Relaxed crystal structures

K2NaCrCl6 (Fm-3m), relaxed in r2SCAN+U+rVV10:
{"group": "Fm-3m", "cell": {"a": 9.971}, "sites": [["K", "8c", 0.25, 0.25, 0.25], ["Na", "4a", 0, 0, 0], ["Cr", "4b", 0.5, 0.5, 0.5], ["Cl", "24e", 0.265, 0, 0]]}

Cs2AgCrCl6 (Fm-3m), relaxed in r2SCAN+U+rVV10:
{"group": "Fm-3m", "cell": {"a": 10.148}, "sites": [["Cs", "8c", 0.25, 0.25, 0.25], ["Ag", "4a", 0, 0, 0], ["Cr", "4b", 0.5, 0.5, 0.5], ["Cl", "24e", 0.2658, 0, 0]]}

Rb2MgCrCl6 (I4/mmm), relaxed in r2SCAN+U+rVV10:
{"group": "I4/mmm", "cell": {"a": 6.959, "c": 10.298}, "sites": [["Rb", "4d", 0, 0.5, 0.25], ["Mg", "2a", 0, 0, 0], ["Cr", "2b", 0, 0, 0.5], ["Cl", "4e", 0, 0, 0.2356], ["Cl", "8h", 0.2557, 0.2557, 0]]}

Cs2AuCrCl6 (Fm-3m), relaxed in r2SCAN+U+rVV10:
{"group": "Fm-3m", "cell": {"a": 10.143}, "sites": [["Cs", "8c", 0.25, 0.25, 0.25], ["Au", "4a", 0, 0, 0], ["Cr", "4b", 0.5, 0.5, 0.5], ["Cl", "24e", 0.2647, 0, 0]]}

K2MgCrCl6 (I4/mmm), relaxed in r2SCAN+U+rVV10:
{"group": "I4/mmm", "cell": {"a": 6.91, "c": 10.224}, "sites": [["K", "4d", 0, 0.5, 0.25], ["Mg", "2a", 0, 0, 0], ["Cr", "2b", 0, 0, 0.5], ["Cl", "4e", 0, 0, 0.237], ["Cl", "8h", 0.255, 0.255, 0]]}

Rb2InCrCl6 (Fm-3m), relaxed in r2SCAN+U+rVV10:
{"group": "Fm-3m", "cell": {"a": 10.409}, "sites": [["Rb", "8c", 0.25, 0.25, 0.25], ["In", "4a", 0, 0, 0], ["Cr", "4b", 0.5, 0.5, 0.5], ["Cl", "24e", 0.2715, 0, 0]]}

Cs2TlCrCl6 (Fm-3m), relaxed in r2SCAN+U+rVV10:
{"group": "Fm-3m", "cell": {"a": 10.654}, "sites": [["Cs", "8c", 0.25, 0.25, 0.25], ["Tl", "4a", 0, 0, 0], ["Cr", "4b", 0.5, 0.5, 0.5], ["Cl", "24e", 0.2786, 0, 0]]}

Rb2NiCrCl6 (I4/mmm), relaxed in r2SCAN+U+rVV10:
{"group": "I4/mmm", "cell": {"a": 6.872, "c": 10.066}, "sites": [["Rb", "4d", 0, 0.5, 0.25], ["Ni", "2a", 0, 0, 0], ["Cr", "2b", 0, 0, 0.5], ["Cl", "4e", 0, 0, 0.2338], ["Cl", "8h", 0.2524, 0.2524, 0]]}

Cs2KCrCl6 (Fm-3m), relaxed in r2SCAN+U+rVV10:
{"group": "Fm-3m", "cell": {"a": 10.567}, "sites": [["Cs", "8c", 0.25, 0.25, 0.25], ["K", "4a", 0, 0, 0], ["Cr", "4b", 0.5, 0.5, 0.5], ["Cl", "24e", 0.2772, 0, 0]]}
